Relaxed crystal structures

SrLaGa3 (Cmcm), relaxed in r2SCAN+rVV10:
{"group": "Cmcm", "cell": {"a": 4.496, "b": 27.158, "c": 4.307}, "sites": [["Sr", "4c", 0, 0.2015, 0.25], ["La", "4c", 0, 0.9322, 0.25], ["Ga", "4c", 0, 0.3368, 0.25], ["Ga", "4c", 0, 0.523, 0.25], ["Ga", "4c", 0, 0.6139, 0.25]]}

LaRuSi3 (I4mm), relaxed in r2SCAN+rVV10:
{"group": "I4mm", "cell": {"a": 4.251, "c": 9.954}, "sites": [["La", "2a", 0, 0, 0], ["Ru", "2a", 0, 0, 0.3438], ["Si", "2a", 0, 0, 0.581], ["Si", "4b", 0, 0.5, 0.2385]]}

LaZn3Ge (Cmcm), relaxed in r2SCAN+rVV10:
{"group": "Cmcm", "cell": {"a": 6.05, "b": 10.478, "c": 5.976}, "sites": [["La", "4c", 0, 0.2485, 0.25], ["Zn", "4c", 0, 0.8736, 0.25], ["Zn", "8e", 0.2498, 0, 0], ["Ge", "4c", 0, 0.6373, 0.25]]}

LaCu3Ge (Cmcm), relaxed in r2SCAN+rVV10:
{"group": "Cmcm", "cell": {"a": 6.153, "b": 9.576, "c": 5.92}, "sites": [["La", "4c", 0, 0.2331, 0.25], ["Cu", "4c", 0, 0.9011, 0.25], ["Cu", "8e", 0.2838, 0, 0], ["Ge", "4c", 0, 0.6488, 0.25]]}

LaZn3Ge (Cmcm), relaxed in PBEsol:
{"group": "Cmcm", "cell": {"a": 6.049, "b": 10.368, "c": 5.945}, "sites": [["La", "4c", 0, 0.2459, 0.25], ["Zn", "4c", 0, 0.8782, 0.25], ["Zn", "8e", 0.2567, 0, 0], ["Ge", "4c", 0, 0.6409, 0.25]]}

LaTiSb3 (Pbcm), relaxed in r2SCAN+rVV10:
{"group": "Pbcm", "cell": {"a": 13.593, "b": 6.316, "c": 6.19}, "sites": [["La", "4d", 0.1872, 0.0074, 0.25], ["Ti", "4c", 0.5853, 0.25, 0], ["Sb", "4c", 0.9981, 0.25, 0], ["Sb", "4d", 0.2801, 0.5111, 0.25], ["Sb", "4d", 0.4287, 0.1083, 0.25]]}

LaZnIn3 (I4mm), relaxed in r2SCAN+rVV10:
{"group": "I4mm", "cell": {"a": 4.624, "c": 11.471}, "sites": [["La", "2a", 0, 0, 0], ["Zn", "2a", 0, 0, 0.383], ["In", "2a", 0, 0, 0.604], ["In", "4b", 0, 0.5, 0.26]]}
